Relaxed structures: Fm-3m PtSn2(111) on P63/mmc Cd(0001)

3 cells of PtSn2(111) on 7 of Cd(0001), with [1-21] along [5-4-10]; the film is strained by −0.2% and −0.2% in the plane and +0.5% along its normal. The learned potential PET-MAD placed the film on the substrate, for up to three pairs of terminations. DFT then relaxed up to 6 Å on each side of the interface, with the rest of the substrate held and the rest of the film rigid, and the same atoms of each slab alone.

The interface (35 Cd, 12 Pt and 24 Sn atoms), relaxed in r2SCAN+rVV10:
71
Lattice="-1.4905 7.7446 0 -5.9618 -5.1631 0 0 0 40.32" pbc="T T F"
Cd -5.966 -1.722 6.734
Cd -2.986 -1.722 6.734
Cd -4.476 0.86 6.734
Cd -1.495 0.86 6.734
Cd -5.966 3.441 6.734
Cd -2.985 3.441 6.734
Cd -1.495 6.023 6.734
Cd -5.965 -3.441 9.547
Cd -4.474 -0.859 9.547
Cd -1.493 -0.859 9.547
Cd -5.965 1.722 9.547
Cd -2.984 1.722 9.547
Cd -4.474 4.304 9.547
Cd -1.493 4.304 9.547
Cd -5.962 -1.721 12.269
Cd -2.981 -1.721 12.269
Cd -4.471 0.86 12.269
Cd -1.49 0.861 12.269
Cd -5.962 3.442 12.269
Cd -2.981 3.442 12.269
Cd -1.49 6.024 12.269
Cd -5.998 -3.378 14.91
Cd -1.428 -0.944 14.949
Cd -6.012 1.662 14.903
Cd -2.945 1.761 14.9
Cd -4.356 4.261 14.906
Cd -4.561 -0.885 14.953
Cd -1.483 4.317 16.278
Cd -6.01 3.471 17.39
Cd -2.863 -1.793 17.467
Cd -4.658 0.776 17.459
Cd -1.531 1.085 17.469
Cd -5.572 -1.712 18.631
Cd -3.296 3.086 18.617
Cd -1.758 6.464 18.637
Sn -5.352 0.879 20.445
Sn -1.002 1.651 20.472
Sn -3.977 5.224 20.489
Pt -4.972 -1.721 21.46
Pt -3.449 2.624 21.475
Pt -1.923 6.861 21.472
Sn -5.942 3.449 22.343
Sn -1.46 4.301 22.34
Sn -2.958 0.009 22.365
Sn -4.953 -1.723 24.208
Sn -3.462 2.589 24.215
Sn -1.959 6.881 24.212
Pt -2.954 0 25.167
Pt -5.941 3.444 25.166
Pt -1.47 4.3 25.155
Sn -5.424 0.856 26.104
Sn -0.953 1.717 26.104
Sn -3.934 5.159 26.104
Sn -2.94 -0.005 27.963
Sn -5.921 3.437 27.963
Sn -1.449 4.298 27.963
Pt -5.424 0.855 28.906
Pt -0.953 1.716 28.906
Pt -3.934 5.158 28.906
Sn -4.926 -1.726 29.829
Sn -3.435 2.577 29.829
Sn -1.945 6.879 29.829
Sn -5.418 0.85 31.752
Sn -0.947 1.71 31.752
Sn -3.927 5.152 31.752
Pt -4.92 -1.731 32.537
Pt -3.429 2.572 32.537
Pt -1.939 6.875 32.537
Sn -2.929 -0.01 33.646
Sn -5.909 3.432 33.646
Sn -1.438 4.293 33.646

The strained slab of Fm-3m PtSn2(111) alone (12 Pt and 24 Sn atoms), relaxed in r2SCAN+rVV10:
36
Lattice="-1.4905 7.7446 0 -5.9618 -5.1631 0 0 0 26.88" pbc="T T F"
Sn -5.529 0.875 6.833
Sn -1.057 1.736 6.833
Sn -4.038 5.178 6.833
Pt -4.957 -1.733 7.94
Pt -3.466 2.57 7.94
Pt -1.976 6.872 7.941
Sn -2.961 -0.014 8.723
Sn -5.942 3.428 8.723
Sn -1.471 4.288 8.723
Sn -5 -1.716 10.614
Sn -3.51 2.587 10.614
Sn -2.019 6.89 10.614
Pt -2.987 -0.003 11.554
Pt -5.968 3.439 11.554
Pt -1.497 4.3 11.554
Sn -5.468 0.857 12.508
Sn -0.996 1.717 12.508
Sn -3.977 5.159 12.508
Sn -2.983 -0.004 14.366
Sn -5.964 3.438 14.366
Sn -1.493 4.298 14.366
Pt -5.468 0.856 15.309
Pt -0.997 1.717 15.309
Pt -3.977 5.159 15.309
Sn -4.969 -1.725 16.232
Sn -3.479 2.578 16.232
Sn -1.988 6.88 16.232
Sn -5.462 0.85 18.155
Sn -0.99 1.711 18.155
Sn -3.971 5.153 18.155
Pt -4.963 -1.73 18.94
Pt -3.473 2.573 18.94
Pt -1.982 6.875 18.94
Sn -2.972 -0.009 20.049
Sn -5.953 3.433 20.049
Sn -1.482 4.293 20.049
